Relaxed surfaces of HgFe2O4 (Fd-3m)

Miller indices refer to the conventional cell with roughly a = 8.7 Å. A slab's termination, or an adsorbate's site, needn't be the most stable one. Unless it was free, the lattice is the bulk crystal's, which may come from another functional.

A (311) slab (32 Fe, 16 Hg and 64 O atoms), relaxed in r2SCAN+rVV10:
112
Lattice="10.6706 0 0 -3.4155 11.8704 0 0 0 24.7371" pbc="T T F"
Fe 4.767 9.545 7.508
O 8.973 2.713 7.742
O 8.072 5.825 7.715
Hg 0.401 2.131 7.827
O 6.306 8.654 7.773
O 5.483 11.172 7.783
O 2.498 2.467 7.874
O 0.835 8.415 7.885
Hg -1.251 7.611 7.963
O 0.008 11.385 7.952
O 1.769 5.483 8.06
Fe 4.006 1.343 8.437
O 3.205 9.066 8.373
Fe 1.392 10.169 8.409
Hg 7.588 1.289 8.452
Fe 3.179 4.238 8.488
Hg 6.185 6.236 8.462
Fe 2.265 7.265 8.47
O 4.771 3.131 8.571
Fe 7.055 10.298 8.648
Fe 8.975 4.423 8.695
O 5.795 0.267 8.883
O 4.182 6.153 8.982
O 0.678 0.105 9.183
O -1.941 9.391 9.219
O -0.031 3.578 9.604
O -0.77 6.07 9.564
Fe -1.012 11.108 9.648
Fe 0.867 5.219 10.002
O 3.519 0.861 10.233
O 0.895 10.277 10.231
Hg 6.007 3.548 10.31
O 2.669 4.415 10.342
O 1.975 6.934 10.327
O 8.145 4.21 10.421
O 6.412 10.094 10.456
O 8.869 1.246 10.639
Hg 4.257 9.44 10.595
O 7.234 7.11 10.731
Fe 5.227 0.053 10.939
Fe 10.442 0.092 11.018
Fe 3.67 6.05 10.988
Fe 7.956 8.893 11.089
Hg 2.338 2.429 11.225
Fe 9.659 3.033 11.213
Fe 8.857 5.997 11.258
O -1.976 10.79 11.41
Hg 0.801 8.447 11.521
O 6.103 1.715 11.656
O 3.418 11.071 11.719
O -0.284 4.85 11.767
O 5.256 5.137 11.751
O 4.497 7.663 11.812
O 0.439 1.795 11.904
O -1.214 7.839 11.903
Fe 7.847 0.906 12.281
Fe 6.258 6.787 12.407
O 9.584 0.005 12.838
O 3.709 2.872 12.924
O 2.963 5.905 12.902
O 1.178 11.753 12.854
O 8.828 2.573 13.003
O 7.238 8.525 13.015
O 7.984 5.966 13.067
Hg -0.871 11.144 13.244
O 1.99 8.799 13.299
Fe 5.282 1.708 13.488
Hg 1.035 5.192 13.495
Fe 4.462 4.706 13.569
Fe 3.658 7.642 13.687
Fe 2.7 10.685 13.67
Fe -0.303 1.614 13.812
Fe -1.861 7.639 13.843
O 6.84 0.583 13.987
O 5.202 6.47 14.087
Hg 6.418 10.186 14.167
O 5.951 3.51 14.316
O 4.267 9.492 14.288
O 1.51 0.843 14.504
Fe 2.601 2.493 14.482
O 0.686 3.242 14.536
Hg 8.155 4.154 14.467
O -0.065 6.878 14.486
O -0.914 9.315 14.534
Fe 0.995 8.504 15.033
O 4.18 1.649 15.13
O 3.411 4.096 15.163
O 9.758 0.907 15.536
O 2.705 7.63 15.518
O 1.942 10.202 15.508
O 8.281 7.332 15.785
Fe 5.101 3.235 16.022
Fe 3.608 9.284 16.093
Hg 7.859 1.25 16.235
O 9.347 4.59 16.234
Fe 0.95 0.477 16.326
Hg 6.567 6.292 16.268
Fe -0.562 6.433 16.305
Fe 0.358 3.672 16.409
Fe -1.373 9.513 16.372
O 7.502 10.321 16.456
Hg 3.154 5.744 16.826
O -0.095 8.219 16.823
Hg 4.555 0.156 16.852
O 1.026 5.395 16.878
O 5.094 8.222 16.935
O -0.853 11.272 16.888
O 6.017 1.802 16.994
O 5.17 4.926 16.975
O 1.025 2.129 17.092
O 4.367 10.747 17.062
Fe 5.903 9.803 17.193

A (111) slab (24 Fe, 12 Hg and 48 O atoms), relaxed in r2SCAN+rVV10:
84
Lattice="6.2216 0 0 0 10.6706 0 0 0 29.3039" pbc="T T F"
O 1.619 2.89 6.608
Fe 3.135 3.459 7.365
Hg 0.704 1.463 7.632
Hg 3.131 7.358 8.08
O 4.374 2.601 8.406
O 2.992 4.962 8.43
O 4.988 8.024 8.371
O 1.29 7.981 8.539
O 6.214 5.148 8.627
O 3.171 10.568 8.622
O 0.058 10.605 8.701
Fe 4.724 9.691 9.447
Fe 6.174 6.993 9.482
Fe 4.715 4.339 9.567
Fe 1.574 9.653 9.557
Fe 3.364 1.483 9.694
Fe 1.479 4.546 9.681
O 2.913 3.335 10.388
O 6.21 8.786 10.523
O 4.832 5.917 10.739
O 3.157 9.032 10.72
O 1.925 0.6 10.8
O 6.168 3.674 10.756
O 4.517 0.603 10.9
O 1.247 6.012 10.855
Hg 0.187 1.625 11.496
Hg 3.117 7.053 11.568
Fe 6.107 5.173 12.156
Fe 3.172 10.437 12.157
Hg 3.017 3.313 12.621
Hg 6.199 8.7 12.678
O 4.806 4.343 13.448
O 3.089 1.286 13.51
O 1.224 4.352 13.453
O 6.102 6.638 13.518
O 4.391 9.639 13.546
O 1.786 9.676 13.479
O 6.177 1.516 13.681
O 3.018 6.861 13.722
Fe 1.523 0.636 14.647
Fe 6.148 3.296 14.611
Fe 1.457 5.979 14.642
Fe 4.634 0.644 14.67
Fe 4.568 5.973 14.675
Fe 3.037 8.656 14.706
O 6.129 5.09 15.594
O 3.066 10.435 15.636
O 1.281 2.312 15.77
O 4.897 2.275 15.837
O 2.992 5.313 15.797
O 6.2 10.665 15.805
O 1.695 7.609 15.868
O 4.335 7.599 15.863
Hg 3.088 3.252 16.639
Hg 6.127 8.638 16.697
Fe 0.061 1.514 17.159
Fe 2.996 6.778 17.16
Hg 0.006 4.898 17.749
Hg 3.297 10.326 17.822
O 1.406 0.677 18.415
O 5.037 0.679 18.515
O 4.357 5.939 18.461
O 0.046 2.919 18.596
O 1.721 6.034 18.576
O 3.057 8.277 18.56
O 3.1 3.164 18.793
O 6.024 8.615 18.928
Fe 4.59 7.404 19.636
Fe 0.253 10.467 19.623
Fe 1.604 7.612 19.749
Fe 4.685 2.297 19.759
Fe 3.063 4.957 19.835
Fe 1.614 2.259 19.869
O 3.169 1.345 20.614
O 0.06 1.383 20.694
O 3.102 6.803 20.689
O 4.4 3.969 20.778
O 1.877 3.927 20.945
O 6.103 6.988 20.887
O 1.264 9.349 20.909
Hg 0.02 4.59 21.237
Hg 3.817 10.488 21.685
Fe 0.026 8.491 21.952
O 4.733 9.062 22.71

A (331) slab (48 Fe, 24 Hg and 96 O atoms), relaxed in r2SCAN+rVV10:
168
Lattice="6.2216 0 0 0 26.7413 0 0 0 26.2418" pbc="T T F"
O 5.413 12.242 7.043
O 2.594 25.743 7.178
Fe 4.313 13.621 7.288
Fe 6.023 20.531 7.471
O 2.403 16.548 7.582
O 5.588 3.443 7.657
O 4.834 15.347 7.718
Fe 1.881 0.515 7.789
O 1.776 2.35 7.809
Hg 3.637 3.084 7.791
Hg 0.462 16.104 7.778
O 5.914 22.296 7.838
O 0.121 9.138 7.92
O 2.894 9.107 7.932
Hg 3.139 18.467 7.929
O 2.746 22.508 7.862
Hg 0.19 5.34 8.108
O 4.33 20.129 8.056
Fe 6.046 10.957 8.199
Fe 2.764 24.323 8.286
O 2.887 13.678 8.38
O 0.173 0.456 8.524
O 1.13 19.915 8.515
O 1.645 6.643 8.745
Fe 4.494 8.597 8.812
O 4.61 6.77 8.863
Fe 1.571 8.548 8.95
Fe 4.271 22.035 8.955
Fe 3.272 15.487 9.149
Fe 0.164 2.333 9.186
Fe 1.266 22.137 9.24
O 4.757 10.526 9.609
O 0.864 11.697 9.574
O 4.218 24.011 9.572
Hg 2.975 11.624 9.723
O 1.463 24.041 9.693
Hg 5.766 25.519 9.656
O 0.165 17.483 9.847
O 3.225 4.226 9.945
Fe 3.18 6.167 9.954
O 3.311 17.317 9.967
Hg 3.161 0.548 10.11
O 0.122 4.089 10.116
O 3.006 8.237 10.221
Hg 0.151 13.848 10.201
Fe 0.234 19.393 10.212
O 5.981 21.363 10.227
O 0.404 8.852 10.409
O 2.883 21.91 10.396
O 4.952 1.871 10.571
O 4.589 15.069 10.613
O 1.9 15.17 10.57
O 1.416 1.906 10.773
Fe 4.863 17.02 11.131
Fe 1.691 3.834 11.213
Fe 4.744 3.853 11.199
Fe 6.141 10.551 11.179
Fe 1.748 17.101 11.17
Fe 2.95 23.834 11.204
O 1.914 5.799 11.649
O 4.53 5.822 11.621
O 1.495 19.041 11.585
O 5.068 18.979 11.553
Hg 0.074 7.058 11.675
O 3.027 12.669 11.817
Hg 3.399 20.265 11.842
O 3.008 25.776 11.774
O 6.069 12.427 11.905
O 6.145 26.044 11.886
Fe 6.214 1.322 12.064
Fe 3.148 14.605 12.094
Hg 2.989 9.049 12.227
Hg 6.101 22.385 12.273
O 3.28 16.547 12.411
O 0.171 16.901 12.427
O 6.205 3.238 12.493
O 3.201 3.708 12.546
O 1.276 10.359 12.638
O 4.34 23.653 12.604
O 4.867 10.23 12.651
O 1.684 23.633 12.675
Fe 3.238 5.661 13.08
Fe 4.538 12.149 13.126
Fe 1.427 12.293 13.119
Fe 1.453 25.567 13.121
Fe 4.564 25.615 13.12
Fe 0.126 18.78 13.163
O 1.23 0.787 13.638
O 4.795 0.808 13.567
O 4.387 14.082 13.607
O 1.756 14.212 13.593
O 0.089 20.733 13.697
O 3.093 21.203 13.75
O 3.283 7.54 13.817
O 0.169 7.894 13.833
Hg 2.991 2.055 13.968
Hg 6.1 15.392 14.017
Fe 0.038 9.836 14.15
Fe 3.103 23.118 14.177
O 2.958 12.014 14.34
Hg 0.288 4.176 14.401
O 6.138 11.772 14.428
O 3.035 25.138 14.356
O 6.119 25.406 14.468
Hg 3.184 17.383 14.568
O 1.419 18.62 14.623
O 5.024 18.642 14.594
O 4.607 5.4 14.659
O 1.958 5.462 14.69
Fe 6.061 0.606 15.038
Fe 1.632 20.588 15.044
Fe 4.801 20.607 15.03
Fe 4.86 7.34 15.074
Fe 1.753 7.421 15.113
Fe 3.03 13.89 15.066
O 4.526 22.536 15.47
O 1.478 9.372 15.631
O 5.011 9.27 15.675
O 1.84 22.57 15.672
O 5.994 2.531 15.847
O 3.514 15.59 15.836
O 2.871 3.078 16.015
Fe 3.345 5.047 16.031
Hg 3.264 10.593 16.041
O 6.116 16.204 16.024
O 3.232 20.352 16.127
Hg 0.049 23.893 16.132
O 0.201 7.123 16.277
Fe 0.069 18.274 16.289
O 0.113 20.216 16.299
O 3.276 6.958 16.397
O 4.574 0.399 16.549
Hg 6.086 12.818 16.521
O 1.646 13.916 16.636
Hg 2.656 25.662 16.584
O 1.107 0.429 16.67
O 3.975 12.746 16.67
Fe 4.377 2.303 17.003
Fe 0.162 8.953 17.095
Fe 3.274 22.109 17.057
Fe 1.16 2.405 17.288
Fe 4.682 15.893 17.294
Fe 1.383 15.845 17.432
O 1.499 17.672 17.381
O 4.755 17.799 17.499
O 4.241 4.526 17.729
O 3.283 23.985 17.719
O 5.999 10.763 17.865
Fe 5.875 0.117 17.956
Fe 2.935 13.485 18.046
Hg 3.3 19.101 18.135
O 1.219 4.31 18.188
Hg 0.028 5.973 18.314
O 3.231 15.304 18.325
O 6.005 15.335 18.312
O 5.857 1.932 18.381
O 2.804 2.143 18.404
O 4.885 22.091 18.434
Hg 3.573 8.336 18.465
O 1.725 9.095 18.526
Hg 0.525 21.357 18.451
Fe 4.991 23.925 18.454
O 2.476 20.999 18.586
O 5.515 7.892 18.661
Fe 2.912 3.909 18.772
Fe 1.203 10.82 18.956
O 5.705 25.438 19.064
O 2.303 12.2 19.202

A (100) slab (16 Fe, 8 Hg and 32 O atoms), relaxed in r2SCAN+rVV10:
56
Lattice="6.2216 0 0 0 6.2216 0 0 0 31.4783" pbc="T T F"
O 3.428 0.933 6.699
O 0.029 2.719 7.271
Fe 4.955 1.536 7.393
Hg 2.438 6.01 8.007
Fe 0.205 3.242 9.032
O 4.709 4.251 9.057
O 4.683 1.747 9.264
O 1.679 4.63 9.295
O 1.699 1.935 9.437
Fe 3.255 3.099 9.545
Hg 4.712 5.98 10.321
O 0.353 3.31 11.179
Fe 1.531 1.669 11.372
O 2.907 3.32 11.395
Fe 1.592 4.837 11.451
O 0.247 0.157 11.579
O 2.894 0.151 11.571
Hg 4.872 3.263 12.502
O 1.544 1.466 13.406
O 1.559 5.095 13.448
Fe 3.117 0.189 13.573
Fe 6.221 0.163 13.594
O 4.669 1.483 13.745
O 4.656 5.087 13.732
Hg 1.565 3.256 14.658
O 3.367 0.172 15.593
O 5.972 0.181 15.594
Fe 4.669 4.839 15.739
Fe 4.67 1.728 15.76
O 3.367 3.292 15.905
O 5.971 3.283 15.906
Hg 1.552 0.145 16.841
O 4.682 1.976 17.766
O 4.67 4.594 17.754
Fe 0 3.3 17.925
Fe 3.118 3.273 17.905
O 1.559 1.984 18.051
O 1.574 4.576 18.092
Hg 4.467 0.151 18.997
O 0.223 3.262 19.928
O 2.871 3.268 19.92
Fe 1.526 1.726 20.048
O 0.211 0.21 20.103
Fe 1.586 4.78 20.127
O 2.765 0.2 20.32
Hg 4.627 2.868 21.178
Fe 6.084 6.21 21.953
O 1.418 5.046 22.062
O 1.438 1.519 22.204
O 4.657 4.857 22.235
O 4.63 1.14 22.443
Fe 2.912 0.131 22.467
Hg 0.679 2.899 23.492
Fe 4.384 4.648 24.106
O 3.087 5.83 24.227
O 5.91 4.044 24.801

A (111) slab (32 Fe, 16 Hg and 64 O atoms), relaxed in r2SCAN+rVV10 with the first 38 atoms held:
112
Lattice="6.2216 0 0 0 10.6706 0 0 0 34.3585" pbc="T T F"
O 0.006 1.527 13.685
O 3.116 6.863 13.685
Fe 4.666 0.644 14.648
Fe 1.555 5.98 14.648
Fe 1.555 0.639 14.656
Fe 6.217 3.309 14.652
Fe 4.666 5.974 14.656
Fe 3.106 8.645 14.652
O 0.006 5.092 15.618
O 3.116 10.427 15.618
O 6.216 0.01 15.8
O 1.301 2.279 15.82
O 4.92 2.273 15.829
O 3.105 5.345 15.8
O 1.809 7.608 15.829
O 4.412 7.615 15.82
Hg 3.111 3.283 16.547
Hg 0 8.618 16.547
Fe 0.005 1.496 17.179
Fe 3.115 6.831 17.179
Hg 0 5.044 17.811
Hg 3.111 10.379 17.811
O 1.301 0.712 18.538
O 4.92 0.719 18.529
O 4.412 6.047 18.538
O 1.809 6.054 18.529
O 6.216 2.982 18.558
O 3.105 8.317 18.558
O 3.116 3.235 18.74
O 0.006 8.57 18.74
Fe 4.666 2.347 19.71
Fe 1.555 2.352 19.703
Fe 3.106 5.017 19.707
Fe 1.555 7.682 19.71
Fe 4.666 7.687 19.703
Fe 6.217 10.353 19.707
O 0.006 1.464 20.673
O 3.116 6.799 20.673
O 1.682 2.896 6.604
Fe 3.2 3.466 7.356
Hg 0.759 1.467 7.618
Hg 3.185 7.364 8.069
O 4.439 2.605 8.394
O 3.056 4.967 8.422
O 5.042 8.023 8.373
O 1.342 7.985 8.522
O 0.055 5.152 8.622
O 3.228 10.573 8.605
O 0.11 10.605 8.68
Fe 4.778 9.697 9.439
Fe 0.014 6.993 9.473
Fe 1.627 9.662 9.535
Fe 4.782 4.337 9.572
Fe 3.424 1.491 9.676
Fe 1.546 4.547 9.67
O 3.001 3.349 10.383
O 0.046 8.794 10.51
O 0.03 3.671 10.748
O 4.911 5.908 10.748
O 3.202 9.047 10.706
O 1.977 0.622 10.773
O 1.318 6.011 10.848
O 4.57 0.61 10.887
Hg 0.236 1.619 11.515
Hg 3.194 7.062 11.53
Fe 3.206 10.456 12.14
Fe 6.201 5.16 12.158
Hg 3.1 3.327 12.61
Hg 0.03 8.686 12.661
O 3.121 1.297 13.506
O 1.307 4.341 13.473
O 4.893 4.341 13.454
O 6.204 6.635 13.516
O 1.83 9.687 13.465
O 4.445 9.656 13.514
O 3.093 1.692 20.842
O 1.335 9.342 20.845
O 1.782 3.986 20.904
O 4.418 3.986 20.886
O 0.01 7.029 20.853
O 4.941 9.31 20.894
Hg 6.211 5 21.749
Hg 3.141 10.311 21.698
Fe 3.09 3.167 22.2
Fe 0.095 8.541 22.218
Hg 0.083 1.265 22.828
Hg 3.347 6.708 22.844
O 4.429 2.316 23.51
O 1.46 7.717 23.471
O 1.8 2.419 23.611
O 3.141 4.656 23.611
O 5.088 7.705 23.586
O 0.092 9.95 23.652
O 3.157 10.203 23.848
O 6.111 4.978 23.976
Fe 4.657 3.78 24.689
Fe 0.313 6.836 24.683
Fe 1.671 3.99 24.787
Fe 4.738 9.336 24.823
Fe 3.125 1.334 24.885
Fe 1.667 9.3 24.919
O 3.166 3.176 25.736
O 3.221 8.393 25.679
O 4.453 0.342 25.837
O 0.117 8.425 25.753
O 6.167 3.36 25.937
O 1.931 0.304 25.985
O 1.328 5.722 25.965
Hg 0.075 0.962 26.289
Hg 3.87 6.861 26.741
Fe 0.089 4.861 27.003
O 4.794 5.432 27.756

A (331) slab (72 Fe, 36 Hg and 144 O atoms), relaxed in r2SCAN+rVV10 with the first 90 atoms held:
252
Lattice="6.2216 0 0 0 26.7413 0 0 0 32.2927" pbc="T T F"
Fe 3.115 5.536 13.121
Fe 1.555 12.223 13.116
Fe 4.666 12.22 13.125
Fe 0.005 18.907 13.121
Fe 1.555 25.591 13.125
Fe 4.666 25.593 13.116
O 1.301 0.808 13.583
O 4.92 0.806 13.594
O 1.809 14.176 13.594
O 4.412 14.179 13.583
O 3.105 7.433 13.836
O 6.216 20.804 13.836
Hg 3.111 2.013 13.877
O 0.006 7.736 13.908
Hg 0 15.383 13.877
O 3.116 21.107 13.908
Fe 6.217 9.752 14.129
Fe 3.106 23.122 14.129
Hg 0 4.12 14.381
O 0.006 11.767 14.35
O 3.105 12.07 14.423
Hg 3.111 17.491 14.381
O 3.116 25.138 14.35
O 6.216 25.441 14.423
O 1.809 5.327 14.664
O 4.412 5.325 14.675
O 1.301 18.695 14.675
O 4.92 18.698 14.664
Fe 0.005 0.597 15.138
Fe 1.555 7.281 15.142
Fe 4.666 7.283 15.133
Fe 3.115 13.967 15.138
Fe 1.555 20.654 15.133
Fe 4.666 20.652 15.142
O 1.301 9.24 15.6
O 4.92 9.237 15.611
O 1.809 22.608 15.611
O 4.412 22.61 15.6
O 6.216 2.494 15.853
O 3.116 2.797 15.925
Hg 3.111 10.444 15.894
O 3.105 15.865 15.853
O 0.006 16.168 15.925
Hg 0 23.814 15.894
Fe 3.106 4.812 16.146
Fe 6.217 18.183 16.146
O 3.116 6.828 16.367
O 6.216 7.131 16.44
Hg 0 12.552 16.398
O 0.006 20.198 16.367
O 3.105 20.502 16.44
Hg 3.111 25.922 16.398
O 1.301 0.385 16.692
O 4.92 0.388 16.681
O 1.809 13.758 16.681
O 4.412 13.756 16.692
Fe 1.555 2.344 17.15
Fe 4.666 2.342 17.159
Fe 0.005 9.028 17.155
Fe 1.555 15.712 17.159
Fe 4.666 15.714 17.15
Fe 3.115 22.399 17.155
O 1.809 4.298 17.628
O 4.412 4.3 17.617
O 1.301 17.671 17.617
O 4.92 17.668 17.628
Hg 0 5.504 17.911
O 6.216 10.925 17.87
O 3.116 11.228 17.942
Hg 3.111 18.875 17.911
O 3.105 24.296 17.87
O 0.006 24.599 17.942
Fe 3.106 13.244 18.163
Fe 6.217 26.614 18.163
O 0.006 1.888 18.384
Hg 3.111 7.612 18.415
O 3.116 15.259 18.384
Hg 0 20.983 18.415
O 3.105 2.192 18.457
O 6.216 15.562 18.457
O 1.301 8.816 18.709
O 4.92 8.819 18.698
O 1.809 22.19 18.698
O 4.412 22.187 18.709
Fe 3.115 4.089 19.172
Fe 1.555 10.775 19.167
Fe 4.666 10.773 19.176
Fe 0.005 17.459 19.172
Fe 1.555 24.144 19.176
Fe 4.666 24.146 19.167
O 5.393 12.267 7.068
O 2.561 25.739 7.123
Fe 4.294 13.645 7.31
Fe 6.042 20.549 7.443
O 5.564 3.459 7.589
O 2.379 16.582 7.581
Fe 1.829 0.51 7.73
Hg 3.613 3.095 7.731
O 4.813 15.38 7.719
O 1.758 2.341 7.763
Hg 0.44 16.132 7.766
O 5.947 22.317 7.811
O 2.782 22.545 7.847
O 0.112 9.146 7.933
Hg 3.14 18.5 7.912
O 2.888 9.115 7.972
O 4.36 20.147 8.048
Hg 0.168 5.353 8.078
Fe 6.031 10.959 8.201
Fe 2.813 24.373 8.274
O 0.084 0.466 8.384
O 2.865 13.716 8.397
O 1.14 19.96 8.515
O 1.623 6.647 8.741
O 4.591 6.769 8.898
Fe 4.491 8.591 8.86
Fe 4.314 22.089 8.935
Fe 1.556 8.543 8.973
Fe 0.119 2.319 9.124
Fe 3.239 15.517 9.154
Fe 1.304 22.177 9.196
O 4.263 24.049 9.548
O 4.762 10.546 9.63
O 0.874 11.699 9.559
Hg 2.96 11.587 9.719
O 1.512 24.062 9.686
Hg 5.879 25.585 9.703
O 0.128 17.56 9.842
O 3.187 4.218 9.887
O 0.07 4.066 10.048
Fe 3.147 6.157 9.975
O 3.263 17.378 9.955
Hg 3.152 0.567 10.052
O 2.974 8.245 10.246
Hg 0.127 13.854 10.202
Fe 0.194 19.459 10.197
O 6.002 21.427 10.217
O 0.347 8.812 10.418
O 2.921 21.936 10.374
O 4.937 1.829 10.551
O 4.578 15.128 10.603
O 1.864 15.215 10.58
O 1.378 1.871 10.689
Fe 4.703 3.849 11.138
Fe 4.811 17.078 11.109
Fe 1.689 17.151 11.139
Fe 1.637 3.81 11.159
Fe 6.165 10.531 11.187
Fe 3.027 23.873 11.172
O 1.851 5.756 11.62
O 4.451 5.785 11.642
O 1.432 19.127 11.61
O 5.004 19.072 11.55
Hg 0.016 7.007 11.706
O 3.103 12.66 11.834
O 3.081 25.762 11.768
O 6.168 12.427 11.894
Hg 3.301 20.363 11.871
O 6.206 25.999 11.872
Fe 0.01 1.326 12.079
Fe 3.132 14.611 12.108
Hg 3.055 8.965 12.294
Hg 6.188 22.374 12.259
O 0.001 3.245 12.411
O 3.234 16.599 12.363
O 0.115 17.022 12.419
O 3.158 3.643 12.452
O 4.883 10.244 12.645
O 4.38 23.605 12.624
O 1.309 10.301 12.652
O 1.753 23.605 12.673
O 4.42 12.694 19.64
O 1.773 12.752 19.647
O 4.864 26.132 19.619
O 1.269 26.132 19.668
O 0.047 19.353 19.841
O 3.226 5.973 19.874
O 0.123 6.396 19.93
O 3.112 19.75 19.882
Hg 3.077 0.622 20.033
Hg 6.166 14.031 19.999
Fe 0.021 8.385 20.184
Fe 3.121 21.669 20.213
Hg 0.19 2.633 20.421
O 3.057 10.569 20.399
O 3.095 23.738 20.42
O 6.214 10.336 20.458
O 6.191 23.975 20.525
Hg 3.127 15.989 20.586
O 1.893 3.923 20.743
O 4.543 3.869 20.683
O 1.34 17.211 20.651
O 4.962 17.24 20.673
Fe 3.054 12.465 21.106
Fe 4.748 19.186 21.133
Fe 6.138 25.863 21.121
Fe 4.8 5.844 21.153
Fe 1.701 5.918 21.184
Fe 1.592 19.146 21.155
O 4.489 21.125 21.604
O 4.975 7.781 21.713
O 1.467 7.868 21.689
O 1.826 21.166 21.742
O 6.031 1.059 21.919
O 3.457 14.183 21.875
O 6.085 14.75 22.046
O 2.892 1.569 22.075
Fe 3.305 3.537 22.095
Hg 3.238 9.141 22.09
O 3.18 18.93 22.245
Hg 0.041 22.429 22.24
O 0.153 5.617 22.338
Fe 0.036 16.839 22.318
O 0.076 18.778 22.406
O 3.238 5.436 22.451
Hg 6.071 11.408 22.573
Hg 2.768 24.152 22.59
O 4.622 25.675 22.607
O 3.985 11.297 22.733
O 1.652 12.449 22.663
O 1.152 25.687 22.745
Fe 4.415 0.818 23.097
Fe 0.129 7.479 23.139
Fe 3.23 20.677 23.168
Fe 4.667 14.452 23.32
Fe 1.203 0.906 23.357
Fe 1.38 14.404 23.433
O 1.48 16.227 23.395
O 4.734 16.348 23.552
O 4.251 3.036 23.777
O 5.976 9.28 23.896
O 3.195 22.53 23.909
Fe 5.924 25.364 24.019
Fe 2.92 12.037 24.092
O 1.249 2.849 24.245
Hg 3.278 17.643 24.214
O 5.999 13.881 24.321
O 5.893 0.451 24.446
Hg 0.029 4.496 24.38
O 3.223 13.85 24.36
O 2.836 0.678 24.481
Hg 3.551 6.864 24.527
O 4.868 20.654 24.53
O 1.703 7.616 24.574
Hg 0.502 19.9 24.561
Fe 4.94 22.485 24.563
O 5.49 6.414 24.712
O 2.453 19.536 24.704
Fe 2.931 2.446 24.849
Fe 1.183 9.351 24.982
O 2.282 10.728 25.225
O 5.672 23.997 25.169
